Relaxed structures from a DFT study of an O vacancy in amorphous In-Ga-Zn oxide (In:Ga:Zn = 1:4:1)

They can include metastable forms and reference structures, such as a clean host or a free molecule. Learned potentials proposed many of the starting structures, and made any amorphous part.

A periodic cell (Ga48In12O101Zn12, charge +2), relaxed in HSE06:
173
Lattice="12.8583 0 0 0 12.8583 0 0 0 12.8583" pbc="T T T"
Ga 9.638 2.473 0.213
Ga 11.781 8.168 0.158
Ga 6.14 10.12 0.159
Ga 6.468 6.709 0.335
In 1.722 12.757 0.46
O 11.36 1.835 0.574
Ga 3.454 5.256 0.641
O 7.403 11.45 0.636
O 5.964 1.174 0.661
O 8.11 5.811 0.662
O 10.957 6.494 0.689
O 3.972 3.403 0.806
Zn 11.849 11.549 0.816
O 6.719 8.493 0.943
O 1.489 2.227 1.096
Ga 5.03 12.45 1.241
Zn 7.015 4.255 1.428
O 4.947 10.606 1.522
Ga 8.975 11.374 1.621
O 3.416 0.408 1.716
O 8.684 2.802 1.741
O 2.011 9.018 1.661
O 5.83 5.875 1.884
O 0.551 11.964 1.924
Ga 3.146 2.266 2.017
O 11.768 8.855 1.994
In 12.567 2.787 2.077
Zn 7.048 1.5 2.324
O 3.023 5.867 2.36
Ga 11.308 5.993 2.406
Zn 3.602 9.646 2.438
O 10.573 11.964 2.424
O 11.067 4.185 2.597
Ga 0.626 8.259 2.569
O 8.86 9.711 2.605
O 0.21 6.438 2.796
O 6.487 3.186 2.994
In 6.916 8.747 2.986
O 8.214 12.77 3.002
Ga 4.66 6.429 3.144
Ga 9.447 3.488 3.247
Ga 10.374 8.893 3.243
O 5.602 12.842 3.177
O 10.137 7.04 3.432
O 11.919 1.321 3.528
O 1.063 3.743 3.455
Ga 1.626 5.473 3.548
O 4.717 8.276 3.48
Ga 0.306 12.804 3.485
Ga 9.996 0.377 3.647
O 3.784 2.496 3.728
In 3.732 0.056 4.09
O 1.821 0.757 4.057
Ga 6.937 11.971 4.105
O 3.408 10.718 4.166
Ga 5.332 3.466 4.34
O 0.91 8.726 4.262
O 6.379 10.234 4.374
O 9.656 2.073 4.45
O 8.744 4.611 4.457
O 4.727 5.234 4.522
Ga 8.782 6.391 4.527
O 7.243 7.386 4.522
Zn 1.994 2.621 4.71
Zn 1.552 10.461 4.777
O 12.825 11.57 4.77
O 10.705 9.341 5.072
Ga 4.708 9.563 5.058
O 2.127 6.111 5.224
Zn 11.599 2.122 5.321
O 9.962 12.308 5.302
Ga 11.28 11.044 5.511
O 7.189 12.519 5.876
O 4.376 0.586 6.021
O 5.814 3.08 6.041
Zn 9.32 3.353 6.126
O 11.268 3.879 6.121
In 1.154 7.795 6.08
O 9.165 7.086 6.215
In 3.941 5.966 6.302
O 12.103 6.972 6.343
O 4.449 8.124 6.319
Ga 10.651 8.068 6.517
O 2.057 2.624 6.562
O 1.61 9.783 6.602
O 4.633 10.701 6.648
O 12.257 1.202 6.84
In 7.224 7.495 6.819
Ga 5.583 12.317 6.786
Ga 8.851 12.754 6.758
Ga 11.757 5.304 7.139
O 5.859 5.917 7.116
O 2.256 12.381 7.096
Ga 3.03 1.247 7.24
Ga 6.535 4.148 7.245
O 8.321 4.429 7.316
O 11.702 11.094 7.297
Ga 2.904 10.727 7.421
O 9.228 1.505 7.512
In 0.309 12.476 7.731
In 0.315 2.765 7.863
O 0.508 4.829 7.927
O 2.064 7.357 7.906
O 8.921 11.294 7.916
O 6.529 9.116 8
Ga 4.725 8.687 8.099
O 3.422 4.766 8.163
O 10.512 8.704 8.245
O 4.278 1.826 8.525
O 10.658 5.916 8.467
Ga 10.481 10.51 8.517
O 6.1 12.313 8.547
Ga 1.919 5.678 8.655
O 1.499 1.346 8.811
O 7.737 6.626 8.804
Ga 9.024 5.185 8.922
O 3.341 9.697 8.908
O 11.459 3.166 9.002
Ga 9.969 2.142 9.078
O 5.984 4.038 9.139
In 7.351 10.713 9.205
Ga 4.185 3.505 9.284
Zn 5.881 5.995 9.288
O 4.57 7.371 9.414
Ga 5.1 0.583 9.626
Ga 1.956 8.323 9.6
O 0.845 11.71 9.666
O 8.844 3.478 9.751
O 3.628 12.349 9.802
In 11.332 7.43 9.854
O 0.202 8.904 9.883
Ga 1.969 0.262 10.187
O 10.854 11.012 10.233
O 1.984 6.466 10.293
Ga 7.979 7.504 10.436
O 8.26 9.281 10.404
O 10.644 1.035 10.521
Zn 7.23 3.274 10.677
Zn 11.613 4.062 10.719
O 7.946 12.085 10.719
O 9.318 6.258 10.752
Ga 12.644 10.644 10.758
O 6.028 1.499 10.905
O 12.216 5.853 10.913
O 3.716 3.295 11.056
In 3.866 10.735 11.059
Ga 4.569 7.734 11.249
O 0.266 2.83 11.296
O 6.476 6.895 11.3
O 2.825 8.728 11.29
O 5.427 9.415 11.427
Ga 9.6 12.611 11.367
O 10.664 8.349 11.614
Zn 9.638 9.913 11.556
O 2.403 1.1 11.745
Ga 12.093 1.389 11.748
Ga 0.937 6.105 11.758
Ga 1.979 2.942 12.05
Ga 6.945 0.134 12.123
O 12.738 12.592 12.081
O 10.188 3.959 12.165
O 5.311 11.94 12.173
Ga 5.127 2.621 12.337
O 8.655 1.059 12.397
O 6.525 3.774 12.373
O 2.384 11.005 12.435
Ga 9.616 5.678 12.505
O 12.695 9.968 12.51
O 1.849 4.772 12.655
O 4.389 6.583 12.671
Ga 1.643 9.282 12.725
O 0.68 7.556 12.844
O 10.005 11.367 12.775

A periodic cell (Ga48In12O101Zn12), relaxed in r2SCAN:
173
Lattice="12.8583 0 0 0 12.8583 0 0 0 12.8583" pbc="T T T"
O 0.715 7.487 0.005
Ga 1.713 9.231 0.011
Ga 6.165 10.168 0.112
O 2.648 10.923 0.084
Ga 11.833 8.128 0.216
In 1.75 12.852 0.257
Ga 6.463 6.734 0.383
Ga 3.443 5.198 0.598
O 7.464 11.479 0.615
O 6.053 1.217 0.69
O 1.808 2.217 0.75
O 8.06 5.786 0.743
O 10.961 6.468 0.768
Zn 11.928 11.575 0.848
O 6.772 8.541 0.862
In 12.322 2.542 0.967
O 4.358 3.578 0.999
Ga 5.099 12.46 1.271
Ga 9.023 11.414 1.65
O 3.47 0.413 1.732
O 5.148 10.595 1.668
O 8.557 2.866 1.778
O 2.015 8.882 1.819
Ga 3.271 2.321 1.862
O 0.654 12.109 1.926
O 11.757 8.89 1.998
O 5.938 6.232 2.147
Zn 7.171 4.714 2.275
O 2.973 5.754 2.35
Zn 3.567 9.808 2.339
Zn 7.094 1.567 2.418
Ga 11.299 5.939 2.507
O 10.637 11.949 2.468
O 8.81 9.748 2.602
Ga 0.558 8.253 2.707
O 11.094 4.2 2.936
O 0.199 6.434 2.86
In 6.78 8.81 2.927
O 8.261 12.766 2.991
O 6.331 3.175 3.125
O 5.651 0.054 3.184
Ga 4.478 6.511 3.204
Ga 10.328 8.932 3.22
Ga 9.444 3.502 3.259
Ga 0.235 0.118 3.435
O 10.169 7.099 3.477
O 4.594 8.353 3.511
O 11.762 1.348 3.621
Ga 1.59 5.441 3.629
Ga 10.063 0.471 3.699
O 3.605 2.448 3.711
O 0.94 3.793 3.941
O 8.368 4.849 3.898
In 3.7 0.095 3.981
O 3.372 10.776 4.134
Ga 6.972 11.983 4.088
Ga 5.053 3.515 4.295
O 1.744 0.583 4.428
O 9.323 2.093 4.426
O 0.556 8.881 4.376
O 6.317 10.284 4.422
Ga 8.758 6.476 4.501
O 7.284 7.585 4.546
Zn 12.049 3.085 4.612
O 4.624 5.282 4.576
Zn 1.524 10.501 4.676
O 12.794 11.692 4.815
Zn 1.813 2.477 4.983
O 2.217 6.427 5.075
O 10.573 9.338 5.092
Ga 4.638 9.597 5.054
O 9.953 12.292 5.287
Ga 11.232 10.993 5.463
O 10.998 4.124 5.894
O 7.236 12.469 5.883
O 4.497 0.429 5.95
O 5.413 3.081 6.117
In 1.094 7.86 6.145
Zn 9.455 2.968 6.184
O 12.746 1.877 6.319
O 9.126 6.986 6.26
O 12.072 6.978 6.333
O 4.633 8.153 6.34
In 3.851 6.11 6.4
Ga 10.598 8.031 6.515
O 1.687 9.859 6.518
In 7.147 7.583 6.725
O 4.544 10.667 6.735
In 0.368 12.818 6.733
Ga 4.069 1.957 6.845
O 2.45 2.675 6.754
Ga 5.655 12.14 6.802
Ga 8.887 12.658 6.761
O 5.902 5.918 7.012
O 8.248 4.225 7.097
Ga 11.751 5.264 7.079
Ga 6.44 4.157 7.199
O 11.809 11.29 7.211
O 9.341 1.42 7.477
Ga 2.815 10.783 7.566
O 0.576 4.835 7.656
O 2.162 12.463 7.695
O 2.149 7.214 7.846
O 9.061 11.252 7.944
O 6.599 9.181 8.017
In 0.649 2.769 8.099
Ga 4.782 8.796 8.119
O 3.637 4.916 8.163
O 10.598 8.741 8.215
O 10.623 5.851 8.425
Ga 10.709 10.567 8.481
O 6.302 12.328 8.502
O 4.416 1.848 8.636
Ga 8.964 5.1 8.643
Ga 1.941 5.437 8.737
O 7.736 6.54 8.791
O 3.297 9.602 8.912
Ga 10.064 2.127 9.018
O 11.551 3.169 8.969
O 0.408 0.863 9.138
O 5.949 4.02 9.07
Zn 5.8 5.97 9.183
In 7.488 10.694 9.255
Ga 3.987 3.506 9.42
O 4.639 7.438 9.427
Ga 5.22 0.506 9.629
O 8.905 3.471 9.624
Ga 2.052 8.197 9.569
Ga 2.014 12.832 9.646
O 2.038 3.548 9.675
O 3.836 12.215 9.71
O 0.241 8.663 9.791
In 11.277 7.33 9.865
O 11.113 10.928 10.214
Zn 7.161 3.064 10.278
O 2.054 6.431 10.283
O 1.47 11.182 10.299
O 10.624 0.948 10.364
Ga 7.988 7.43 10.434
O 8.335 9.208 10.434
Ga 12.797 10.29 10.723
Ga 12.472 1.109 10.822
O 6.238 1.371 10.849
Zn 11.495 3.999 10.774
O 9.395 6.324 10.848
O 8.099 12.016 10.778
O 12.234 5.76 10.896
In 3.669 10.741 11.137
O 2.201 1.013 11.239
O 4.067 3.211 11.273
O 6.482 6.883 11.329
Ga 4.633 7.755 11.284
O 2.829 8.687 11.371
O 5.39 9.481 11.405
O 0.037 2.785 11.523
Zn 9.733 9.945 11.513
Ga 9.703 12.689 11.49
Ga 2.015 2.92 11.593
O 10.82 8.41 11.618
Ga 0.964 6.066 11.724
Ga 7.018 0.078 12.133
O 7.044 3.54 12.18
O 5.319 11.953 12.244
O 12.575 0.027 12.286
O 10.101 3.936 12.279
O 8.683 1.063 12.464
Ga 5.418 2.702 12.482
O 1.932 4.704 12.514
Ga 9.599 5.714 12.586
O 12.826 9.962 12.574
O 4.46 6.568 12.747
Ga 8.694 2.877 12.81
O 10.088 11.363 12.79

A periodic cell (Ga48In12O101Zn12), relaxed in HSE06:
173
Lattice="12.8583 0 0 0 12.8583 0 0 0 12.8583" pbc="T T T"
O 0.714 7.488 0.004
Ga 1.707 9.244 0.005
Ga 6.155 10.173 0.134
O 2.626 10.943 0.06
Ga 11.836 8.123 0.214
In 1.738 0.005 0.254
Ga 6.463 6.75 0.393
Ga 3.446 5.201 0.602
O 7.462 11.478 0.616
O 6.043 1.219 0.683
O 1.831 2.217 0.73
O 8.052 5.791 0.736
O 10.951 6.474 0.775
Zn 11.916 11.603 0.834
O 6.76 8.552 0.899
In 12.326 2.545 0.961
O 4.355 3.577 0.988
Ga 5.089 12.466 1.264
O 3.47 0.416 1.733
O 5.126 10.612 1.664
Ga 9.016 11.418 1.651
O 8.553 2.873 1.771
O 2.018 8.889 1.805
Ga 3.279 2.318 1.858
O 0.632 12.145 1.918
O 11.765 8.874 2.002
O 5.927 6.227 2.142
Zn 7.166 4.723 2.278
Zn 7.085 1.574 2.411
O 2.977 5.753 2.356
Zn 3.57 9.797 2.363
Ga 11.305 5.951 2.509
O 10.621 11.972 2.455
O 8.822 9.75 2.608
Ga 0.571 8.248 2.697
O 0.208 6.431 2.859
In 6.793 8.819 2.949
O 11.077 4.221 2.952
O 8.252 12.766 2.999
O 6.337 3.181 3.135
O 5.643 0.056 3.184
Ga 9.433 3.51 3.25
Ga 4.482 6.511 3.206
Ga 10.338 8.932 3.219
Ga 0.236 0.125 3.447
O 10.175 7.106 3.484
O 4.604 8.351 3.521
O 11.759 1.342 3.648
Ga 1.595 5.437 3.635
Ga 10.059 0.477 3.699
O 3.611 2.455 3.7
O 8.374 4.866 3.889
In 3.704 0.096 3.976
O 0.949 3.796 3.962
O 3.372 10.775 4.146
Ga 6.963 11.995 4.09
Ga 5.048 3.517 4.29
O 1.763 0.587 4.391
O 9.323 2.103 4.415
O 0.601 8.861 4.367
O 6.312 10.292 4.415
Ga 8.763 6.486 4.501
Zn 12.041 3.113 4.582
O 4.624 5.285 4.578
O 7.295 7.598 4.558
Zn 1.521 10.5 4.699
O 12.805 11.706 4.837
Zn 1.793 2.456 5.01
O 2.218 6.408 5.091
O 10.608 9.344 5.086
Ga 4.639 9.598 5.059
O 9.945 12.288 5.282
Ga 11.237 11.008 5.461
O 4.502 0.429 5.945
O 11.015 4.107 5.92
O 7.231 12.46 5.889
O 5.419 3.088 6.11
In 1.102 7.847 6.143
Zn 9.456 2.964 6.181
O 12.795 1.862 6.333
O 9.131 7.006 6.255
O 12.082 6.976 6.339
O 4.612 8.152 6.343
In 3.858 6.11 6.397
Ga 10.613 8.034 6.509
O 1.671 9.841 6.533
In 7.161 7.58 6.734
O 4.537 10.665 6.729
Ga 4.083 1.959 6.837
O 2.471 2.683 6.763
Ga 5.647 12.133 6.801
Ga 8.886 12.654 6.758
In 0.349 12.812 6.792
O 5.909 5.929 7.007
O 8.243 4.225 7.089
Ga 11.758 5.264 7.089
Ga 6.439 4.164 7.193
O 11.787 11.303 7.213
O 9.352 1.409 7.476
Ga 2.809 10.762 7.566
O 0.573 4.831 7.683
O 2.152 12.436 7.705
O 2.147 7.213 7.847
O 9.057 11.248 7.94
O 6.595 9.169 8.007
In 0.66 2.772 8.105
Ga 4.78 8.778 8.119
O 3.646 4.925 8.159
O 10.611 8.737 8.206
O 10.623 5.847 8.431
Ga 10.701 10.557 8.478
O 6.28 12.297 8.505
O 4.436 1.843 8.624
Ga 8.965 5.092 8.631
Ga 1.953 5.442 8.732
O 7.738 6.526 8.8
O 3.303 9.591 8.908
Ga 10.068 2.121 9.019
O 11.56 3.15 8.98
O 0.411 0.858 9.131
O 5.947 4.019 9.057
Zn 5.798 5.968 9.173
In 7.494 10.69 9.244
Ga 3.986 3.494 9.41
O 4.652 7.44 9.44
Ga 5.215 0.496 9.627
O 8.899 3.463 9.602
Ga 2.044 8.198 9.569
O 2.052 3.545 9.668
O 3.828 12.215 9.735
Ga 2.006 12.812 9.655
O 0.235 8.651 9.793
In 11.276 7.324 9.875
O 11.114 10.915 10.203
Zn 7.154 3.056 10.264
O 2.048 6.434 10.276
O 1.459 11.16 10.28
O 10.621 0.941 10.364
Ga 7.986 7.429 10.436
O 8.331 9.207 10.415
Ga 12.791 10.276 10.721
Ga 12.473 1.112 10.814
O 6.241 1.355 10.836
Zn 11.506 4.003 10.779
O 8.095 12.006 10.775
O 12.237 5.766 10.905
O 9.398 6.344 10.861
In 3.668 10.739 11.146
O 2.182 1.005 11.233
O 4.07 3.187 11.261
O 6.487 6.91 11.348
Ga 4.631 7.758 11.293
O 2.822 8.693 11.369
O 5.369 9.482 11.441
O 0.047 2.781 11.511
Zn 9.735 9.944 11.499
Ga 9.688 12.695 11.488
Ga 2.022 2.913 11.591
O 10.829 8.415 11.617
Ga 0.97 6.07 11.723
Ga 7.011 0.073 12.127
O 7.04 3.529 12.165
O 5.322 11.953 12.248
O 12.581 0.024 12.267
O 10.082 3.943 12.269
O 8.669 1.069 12.451
Ga 5.416 2.703 12.477
O 1.947 4.711 12.502
Ga 9.593 5.717 12.589
O 12.822 9.957 12.57
O 4.462 6.566 12.745
Ga 8.686 2.88 12.805
O 10.075 11.37 12.78

A periodic cell (Ga48In12O101Zn12), relaxed in r2SCAN:
173
Lattice="12.8583 0 0 0 12.8583 0 0 0 12.8583" pbc="T T T"
Ga 6.201 10.18 0.135
In 1.748 0.064 0.239
Ga 11.864 8.159 0.206
Ga 6.479 6.743 0.382
Ga 3.465 5.228 0.596
O 7.47 11.503 0.63
O 6.055 1.237 0.689
O 8.081 5.81 0.744
O 1.802 2.254 0.762
O 10.977 6.516 0.758
Zn 11.937 11.611 0.794
O 6.794 8.553 0.876
In 12.296 2.594 1.009
O 4.366 3.599 1.009
Ga 5.095 12.486 1.267
O 5.081 10.623 1.602
Ga 9.04 11.436 1.646
O 3.461 0.431 1.735
O 8.568 2.898 1.769
O 2.041 8.97 1.765
Ga 3.277 2.34 1.86
O 0.659 12.14 1.876
O 11.812 8.929 1.994
O 5.962 6.235 2.146
Zn 7.197 4.725 2.283
O 2.992 5.8 2.343
Zn 7.112 1.584 2.41
Zn 3.602 9.777 2.412
O 10.653 11.995 2.434
Ga 11.325 5.984 2.498
O 8.859 9.76 2.586
Ga 0.622 8.299 2.688
O 0.227 6.48 2.836
O 11.13 4.227 2.877
In 6.844 8.79 2.932
O 8.268 12.794 2.987
O 6.359 3.183 3.142
O 5.643 0.058 3.176
Ga 9.484 3.531 3.237
Ga 4.51 6.52 3.207
Ga 10.38 8.966 3.217
Ga 0.249 0.11 3.402
O 10.199 7.134 3.482
O 4.629 8.362 3.51
O 11.792 1.354 3.616
Ga 1.601 5.468 3.608
Ga 10.078 0.495 3.681
O 3.619 2.456 3.711
O 0.945 3.809 3.877
O 8.415 4.874 3.887
In 3.699 0.088 3.998
Ga 6.98 12.013 4.09
O 3.382 10.778 4.178
Ga 5.074 3.518 4.305
O 6.361 10.293 4.35
O 9.358 2.122 4.401
O 0.744 8.855 4.373
O 1.729 0.61 4.455
Ga 8.796 6.494 4.518
O 7.295 7.568 4.548
Zn 12.073 3.093 4.624
O 4.63 5.281 4.569
O 12.826 11.677 4.777
Zn 1.877 2.553 4.925
Zn 1.588 10.495 4.854
O 2.203 6.374 5.107
O 10.653 9.377 5.082
Ga 4.701 9.618 5.068
O 9.943 12.308 5.261
Ga 11.257 11.05 5.486
O 10.981 4.176 5.849
O 7.213 12.481 5.892
O 4.501 0.423 5.951
O 5.401 3.075 6.128
Zn 9.466 2.987 6.164
In 1.081 7.809 6.171
O 12.675 1.966 6.304
O 9.135 7.04 6.269
O 12.051 6.977 6.294
O 4.657 8.12 6.307
In 3.862 6.117 6.4
Ga 10.615 8.075 6.507
In 0.459 0.081 6.572
O 2.421 2.634 6.734
In 7.131 7.593 6.731
O 1.414 9.835 6.697
O 4.646 10.573 6.721
Ga 8.874 12.684 6.737
Ga 4.056 1.94 6.849
Ga 5.616 12.095 6.817
O 5.915 5.9 6.989
O 8.254 4.232 7.086
Ga 11.729 5.282 7.067
Ga 6.447 4.144 7.203
O 11.82 11.45 7.208
O 9.325 1.446 7.459
O 0.564 4.875 7.651
O 2.154 12.495 7.655
O 2.178 7.194 7.857
O 9.064 11.281 7.923
Ga 4.75 9 7.989
O 6.623 9.174 8.035
In 0.616 2.818 8.082
Ga 2.049 10.719 8.115
O 3.645 4.911 8.154
O 10.684 8.808 8.191
O 10.613 5.887 8.416
Ga 10.732 10.647 8.444
O 6.262 12.311 8.525
O 4.381 1.854 8.647
Ga 8.959 5.116 8.632
Ga 1.949 5.428 8.741
O 7.725 6.539 8.784
Ga 10.046 2.154 9.001
O 11.518 3.222 8.953
O 3.271 9.625 8.952
O 0.416 0.979 9.148
O 5.941 4.047 9.069
Zn 5.738 6.023 9.099
In 7.503 10.698 9.242
Ga 3.995 3.524 9.429
O 4.643 7.54 9.382
Ga 2.024 0.128 9.623
Ga 5.212 0.52 9.635
O 8.894 3.498 9.626
Ga 2.162 8.13 9.606
O 2.035 3.578 9.672
In 11.302 7.354 9.845
O 0.324 8.634 9.798
O 1.291 11.204 9.841
O 3.783 12.276 9.766
O 11.095 10.944 10.197
O 10.613 0.981 10.348
Zn 7.149 3.106 10.282
O 2.121 6.391 10.312
Ga 7.994 7.442 10.408
O 8.369 9.213 10.407
Ga 12.768 10.268 10.675
Ga 12.451 1.168 10.815
O 6.235 1.401 10.844
Zn 11.485 4.037 10.765
O 9.419 6.366 10.847
O 8.101 12.03 10.772
O 12.263 5.784 10.874
In 3.817 10.747 11.12
O 2.203 1.078 11.24
O 4.066 3.25 11.282
O 6.507 6.901 11.33
Ga 4.705 7.765 11.252
O 2.902 8.705 11.387
O 5.488 9.492 11.4
O 0.021 2.83 11.541
Zn 9.741 9.957 11.496
Ga 9.705 12.705 11.47
Ga 1.999 2.976 11.598
O 10.881 8.456 11.589
Ga 0.977 6.089 11.73
Ga 7.028 0.106 12.123
O 7.046 3.565 12.187
O 5.346 11.983 12.224
O 12.613 12.838 12.181
O 10.109 3.97 12.279
O 8.69 1.086 12.453
Ga 5.42 2.726 12.483
O 1.931 4.731 12.543
O 12.855 10.001 12.519
Ga 9.611 5.75 12.582
O 4.493 6.582 12.736
O 2.568 11.018 12.721
Ga 8.701 2.904 12.8
O 0.746 7.526 12.849
Ga 1.745 9.281 12.82
O 10.092 11.38 12.773

A periodic cell (Ga48In12O101Zn12), relaxed in HSE06:
173
Lattice="12.8583 0 0 0 12.8583 0 0 0 12.8583" pbc="T T T"
In 1.741 0.072 0.236
Ga 11.868 8.153 0.206
Ga 6.195 10.184 0.158
Ga 6.475 6.758 0.391
Ga 3.468 5.231 0.6
O 7.469 11.502 0.629
O 6.047 1.239 0.684
O 1.827 2.253 0.741
O 8.07 5.814 0.737
O 10.965 6.522 0.767
Zn 11.927 11.644 0.783
O 6.785 8.562 0.91
In 12.306 2.584 0.993
O 4.364 3.598 0.997
Ga 5.088 12.494 1.263
O 5.062 10.639 1.598
Ga 9.034 11.44 1.644
O 3.462 0.434 1.737
O 8.566 2.907 1.763
O 2.043 8.975 1.755
Ga 3.285 2.337 1.857
O 0.644 12.175 1.872
O 11.819 8.913 1.999
O 5.949 6.228 2.14
Zn 7.191 4.733 2.288
Zn 7.105 1.592 2.405
O 2.995 5.797 2.351
Zn 3.604 9.771 2.428
O 10.637 12.019 2.418
Ga 11.331 5.991 2.501
O 8.872 9.763 2.588
Ga 0.634 8.295 2.683
O 0.235 6.478 2.836
O 11.118 4.247 2.902
In 6.857 8.799 2.951
O 8.26 12.794 2.992
O 5.636 0.059 3.179
O 6.36 3.189 3.151
Ga 9.478 3.538 3.229
Ga 4.513 6.52 3.21
Ga 10.386 8.962 3.215
Ga 0.256 0.118 3.414
O 10.203 7.137 3.488
O 4.64 8.36 3.515
O 11.79 1.343 3.642
Ga 1.605 5.465 3.615
Ga 10.076 0.5 3.679
O 3.622 2.464 3.703
O 0.953 3.814 3.902
O 8.42 4.887 3.88
In 3.703 0.084 3.998
Ga 6.973 12.023 4.091
O 3.384 10.776 4.19
Ga 5.067 3.521 4.302
O 6.36 10.301 4.339
O 1.748 0.605 4.436
O 9.359 2.129 4.389
O 0.785 8.837 4.368
Ga 8.799 6.5 4.518
Zn 12.071 3.106 4.615
O 4.629 5.285 4.573
O 7.308 7.582 4.557
O 12.834 11.687 4.794
Zn 1.869 2.533 4.943
Zn 1.588 10.488 4.874
O 2.203 6.36 5.12
O 10.676 9.377 5.076
Ga 4.707 9.616 5.067
O 9.94 12.303 5.253
Ga 11.259 11.056 5.478
O 10.992 4.157 5.879
O 7.214 12.476 5.895
O 4.506 0.419 5.951
O 5.406 3.08 6.122
Zn 9.459 2.983 6.159
In 1.085 7.797 6.17
O 12.726 1.96 6.307
O 12.058 6.973 6.307
O 9.136 7.055 6.266
O 4.641 8.119 6.307
In 3.866 6.121 6.399
Ga 10.626 8.075 6.504
In 0.435 0.07 6.607
O 2.444 2.643 6.743
In 7.14 7.591 6.737
O 1.385 9.817 6.708
O 4.667 10.564 6.714
Ga 8.878 12.681 6.732
Ga 4.07 1.94 6.844
Ga 5.617 12.09 6.816
O 5.92 5.912 6.986
O 8.243 4.232 7.077
Ga 11.734 5.279 7.08
Ga 6.439 4.153 7.199
O 11.799 11.457 7.203
O 9.339 1.437 7.457
O 0.559 4.869 7.678
O 2.132 12.47 7.659
O 2.177 7.188 7.853
O 9.062 11.279 7.918
Ga 4.748 8.995 7.985
O 6.624 9.164 8.028
In 0.63 2.817 8.086
Ga 2.028 10.699 8.121
O 3.656 4.92 8.152
O 10.689 8.804 8.184
O 10.61 5.88 8.425
Ga 10.727 10.638 8.438
O 6.245 12.285 8.529
O 4.402 1.849 8.638
Ga 8.955 5.108 8.616
Ga 1.961 5.429 8.737
O 7.726 6.526 8.796
O 3.264 9.614 8.938
Ga 10.052 2.15 9
O 11.528 3.204 8.963
O 0.419 0.979 9.143
O 5.938 4.048 9.058
Zn 5.734 6.027 9.092
In 7.511 10.697 9.23
Ga 3.996 3.512 9.419
O 4.65 7.548 9.392
Ga 2.008 0.103 9.63
Ga 5.203 0.507 9.632
O 8.887 3.489 9.6
Ga 2.161 8.127 9.603
O 2.05 3.576 9.664
O 0.321 8.618 9.791
O 1.267 11.189 9.832
O 3.772 12.267 9.781
In 11.299 7.345 9.855
O 11.099 10.931 10.183
O 10.611 0.977 10.349
Zn 7.142 3.094 10.267
O 2.117 6.393 10.305
Ga 7.99 7.444 10.41
O 8.36 9.216 10.396
Ga 12.758 10.239 10.671
Ga 12.452 1.176 10.807
O 6.234 1.385 10.832
Zn 11.496 4.042 10.768
O 8.097 12.024 10.768
O 12.265 5.792 10.886
O 9.425 6.398 10.866
In 3.823 10.753 11.14
O 2.187 1.068 11.231
O 4.069 3.225 11.271
O 6.509 6.928 11.346
Ga 4.7 7.773 11.259
O 2.895 8.716 11.382
O 5.469 9.495 11.437
O 0.033 2.832 11.528
Zn 9.745 9.959 11.48
Ga 9.689 12.714 11.469
Ga 2.009 2.969 11.595
O 10.904 8.469 11.583
Ga 0.985 6.092 11.727
Ga 7.021 0.104 12.115
O 12.611 0.011 12.188
O 7.042 3.553 12.17
O 5.346 11.988 12.229
O 10.088 3.979 12.265
O 8.676 1.094 12.441
Ga 5.418 2.725 12.478
O 1.948 4.738 12.53
O 0 10.003 12.513
Ga 9.604 5.754 12.587
O 4.493 6.582 12.733
O 2.553 11.033 12.707
Ga 8.693 2.908 12.796
O 0.745 7.527 12.846
Ga 1.741 9.292 12.816
O 10.082 11.389 12.761
